Relaxed structures: Zn3AsBr2I

One point defect at a time was put into Zn3AsBr2I: Zn vacancy (next to 1 As, 1 Br and 2 I); Br-on-As antisite; Br vacancy (3-fold site). The perfect cell has 28 atoms. Its lattice was held, and the atoms relaxed.

Zn3AsBr2I (Pm), relaxed in PBEsol (our DFT code):
{"group": "Pm", "cell": {"a": 6.646, "b": 4.13, "c": 7.273, "beta": 90.51}, "sites": [["As", "1a", 0.8645, 0, 0.7016], ["Br", "1a", 0.3664, 0, 0.0424], ["Br", "1b", 0.3599, 0.5, 0.575], ["I", "1b", 0.8736, 0.5, 0.2098], ["Zn", "1a", 0.0025, 0, 0.0016], ["Zn", "1a", 0.5119, 0, 0.7393], ["Zn", "1b", 0.9717, 0.5, 0.5795]]}

Zn3AsBr2I (Pm), relaxed in LDA (SIESTA):
{"group": "Pm", "cell": {"a": 6.51, "b": 4.099, "c": 7.125, "beta": 90.28}, "sites": [["As", "1a", 0.1307, 0, 0.6995], ["Br", "1a", 0.6305, 0, 0.0563], ["Br", "1b", 0.631, 0.5, 0.5641], ["I", "1b", 0.1475, 0.5, 0.2095], ["Zn", "1a", 0.4895, 0, 0.7411], ["Zn", "1a", 0.998, 0, 0.0043], ["Zn", "1b", 0.0223, 0.5, 0.5745]]}

A neutral Zn vacancy (next to 1 As, 1 Br and 2 I) in Zn3AsBr2I (Pm), 28-atom cell, relaxed in PBEsol (our DFT code):
27
Lattice="-6.6191 0 7.2385 6.6719 0 7.3077 6.6455 8.2607 0.0346" pbc="T T T"
Zn 3.478 4.231 1.876
As -0.622 0 2.371
Br 2.482 6.328 2.891
Zn -0.029 2.208 3.175
Zn 6.616 6.053 3.21
Br 2.505 2.218 3.3
I 5.826 2.04 5.648
I -0.809 2.085 5.746
I 5.836 6.175 5.78
Br 2.503 0 6.823
Br 9.167 3.983 6.985
Br 2.522 4.278 6.95
Zn 0.089 4.306 7.125
Zn 0.073 0 7.21
Zn 6.735 3.955 7.159
Br -5.452 0 7.907
Zn 3.696 0 8.909
Zn 3.504 4.029 9.149
As -0.986 0 9.326
As -0.786 4.148 9.311
As 5.859 4.112 9.346
Zn -3.375 0 9.361
Br 2.508 1.933 10.164
Zn -0.272 2.06 10.294
Zn 6.374 6.201 10.329
Br 2.531 6.043 10.573
I 5.853 6.221 12.921

A neutral Zn vacancy (next to 1 As, 1 Br and 2 I) in Zn3AsBr2I (Pm), 28-atom cell, relaxed in r2SCAN (our DFT code):
27
Lattice="-6.6918 0 7.3201 6.7124 0 7.3601 6.7021 8.3158 0.02" pbc="T T T"
Zn 3.525 4.286 1.884
As -0.62 0 2.373
Br 2.529 6.378 2.91
Zn -0.035 2.22 3.189
Zn 6.668 6.096 3.209
Br 2.521 2.232 3.325
I 5.865 2.072 5.681
I -0.827 2.091 5.788
I 5.875 6.225 5.808
Br 2.492 0 6.899
Br 2.513 4.305 7.031
Br 9.216 4.011 7.051
Zn 6.768 3.99 7.22
Zn 0.066 4.326 7.2
Zn 0.045 0 7.287
Br -5.504 0 8.003
Zn 3.722 0 8.979
Zn 3.535 4.03 9.224
As -1.021 0 9.407
As 5.894 4.135 9.414
As -0.808 4.18 9.394
Zn -3.414 0 9.475
Br 2.539 1.938 10.25
Zn -0.35 2.076 10.385
Zn 6.352 6.239 10.405
Br 2.531 6.084 10.665
I 5.875 6.244 13.021

A neutral Zn vacancy (next to 1 As, 1 Br and 2 I) in Zn3AsBr2I (Pm), 28-atom cell, relaxed in LDA (SIESTA):
27
Lattice="-6.5334 0 7.1362 6.4871 0 7.1143 6.5102 8.1971 -0.0109" pbc="T T T"
Zn 3.371 4.155 1.821
As -0.609 0 2.288
Br 2.457 6.296 2.856
Zn -0.032 2.195 3.099
Zn 6.478 6.002 3.088
Br 2.472 2.212 3.314
I 5.592 1.988 5.564
I -1.01 2.057 5.602
I 5.5 6.14 5.591
Br 2.377 0 6.513
Br 2.434 4.142 6.698
Br 8.945 4.055 6.687
Zn -0.018 0 7.031
Zn 6.531 3.983 6.957
Zn 0.021 4.214 6.968
Br -5.308 0 7.724
Zn 3.553 0 8.608
Zn 3.348 4.042 8.947
As 5.697 4.124 9.142
Zn -3.339 0 9.243
As -0.973 0 9.175
As -0.813 4.073 9.153
Br 2.434 1.901 9.982
Zn -0.228 2.024 10.146
Zn 6.282 6.174 10.135
Br 2.449 5.985 10.439
I 5.569 6.21 12.689

A neutral Br-on-As antisite in Zn3AsBr2I (Pm), 28-atom cell, relaxed in PBEsol (our DFT code):
28
Lattice="-6.6191 0 7.2385 6.6719 0 7.3077 6.6455 8.2607 0.0346" pbc="T T T"
Br -0.69 0 2.098
Zn 3.314 4.195 2.059
Br 2.466 1.96 3.041
Zn 0.006 2.288 3.164
Zn 6.651 5.973 3.198
Br 2.275 5.58 3.747
I -0.89 2.055 5.67
I 5.756 6.206 5.705
I 5.73 2.048 5.817
Br 2.441 0 6.069
Br -4.123 0 6.871
Br 2.425 3.965 7.094
Br 9.07 4.296 7.129
Zn 0.417 0 7.191
Zn 0.011 4.097 7.212
Zn 6.657 4.163 7.246
Zn -3.013 0 9.068
Zn 2.551 0 9.211
As -0.626 0 9.334
Zn 3.341 4.066 9.332
As -0.938 4.112 9.372
As 5.708 4.149 9.406
Zn -0.004 2.113 10.295
Zn 6.642 6.148 10.329
Br 2.492 6.3 10.314
Br 2.302 2.68 11.02
I 5.756 6.213 13.09
Zn 0.169 0 14.291

A neutral Br-on-As antisite in Zn3AsBr2I (Pm), 28-atom cell, relaxed in LDA (SIESTA):
28
Lattice="-6.5334 0 7.1362 6.4871 0 7.1143 6.5102 8.1971 -0.0109" pbc="T T T"
Zn 3.222 4.256 1.954
Br -0.722 0 2.148
Br 2.45 2.024 2.924
Zn 0.001 2.255 3.22
Zn 6.512 5.942 3.209
Br 2.286 5.724 3.659
Br 2.293 0 5.596
I 5.512 6.212 5.647
I -0.998 1.985 5.658
I 5.439 2.052 5.68
Br -4.13 0 6.661
Br 2.354 3.848 6.811
Br 8.865 4.349 6.8
Zn -0.034 4.062 7.079
Zn 6.477 4.135 7.068
Zn 0.574 0 7.182
Zn 2.61 0 8.81
Zn -3.041 0 8.854
Zn 3.199 3.941 9.079
As -0.692 0 9.196
As -0.957 4.112 9.234
As 5.553 4.085 9.223
Br 2.427 6.173 10.049
Zn -0.114 2.098 10.173
Zn 6.397 6.099 10.162
Br 2.263 2.473 10.784
I 5.416 6.146 12.805
Zn -0.011 0 14.031

A neutral Br vacancy (3-fold site) in Zn3AsBr2I (Pm), 28-atom cell, relaxed in PBEsol (our DFT code):
27
Lattice="-6.6191 0 7.2385 6.6719 0 7.3077 6.6455 8.2607 0.0346" pbc="T T T"
Zn 3.376 4.081 1.845
As 5.721 8.249 2.218
Zn -0.173 2.043 3.088
Br 2.4 2.045 3.098
Zn 6.453 6.195 3.119
I -0.831 2.08 5.761
I 5.814 2.05 5.795
I 5.778 6.195 5.788
Br 9.097 4.166 6.924
Br 9.097 8.225 6.924
Br -4.168 0.003 6.96
Br 2.478 4.128 6.995
Zn 0.068 4.132 7.296
Zn 6.694 4.132 7.274
Zn 0.068 8.259 7.296
Zn 6.694 8.259 7.274
Zn 3.403 0.05 9.118
Zn 3.454 4.156 9.224
Zn 3.454 8.235 9.224
As -0.821 0.017 9.435
As -0.898 4.142 9.457
As 5.825 4.113 9.47
Zn -0.146 2.087 10.361
Br 2.426 2.085 10.371
Br 2.423 6.195 10.41
Zn 6.445 6.195 10.36
I 5.917 6.195 13.051

A neutral Br vacancy (3-fold site) in Zn3AsBr2I (Pm), 28-atom cell, relaxed in r2SCAN (our DFT code):
27
Lattice="-6.6918 0 7.3201 6.7124 0 7.3601 6.7021 8.3158 0.02" pbc="T T T"
Zn 3.411 4.148 1.886
As 5.77 8.304 2.214
Zn -0.184 2.058 3.088
Br 2.42 2.057 3.123
Zn 6.5 6.237 3.101
I -0.845 2.091 5.803
I 5.857 2.067 5.823
I 5.828 6.237 5.815
Br 9.148 4.18 7.011
Br 9.148 8.293 7.011
Br -4.238 0.004 7.061
Br 2.464 4.154 7.081
Zn -6.668 0 7.343
Zn 6.726 4.16 7.331
Zn 6.726 8.314 7.331
Zn 0.034 4.158 7.363
Zn 3.422 0.01 9.226
Zn 3.479 4.175 9.305
Zn 3.479 8.298 9.305
As -0.847 0.016 9.512
As 5.855 4.142 9.532
As -0.922 4.17 9.534
Zn -0.173 2.1 10.428
Zn 6.472 6.237 10.416
Br 2.431 2.101 10.463
Br 2.433 6.237 10.493
I 5.943 6.237 13.144
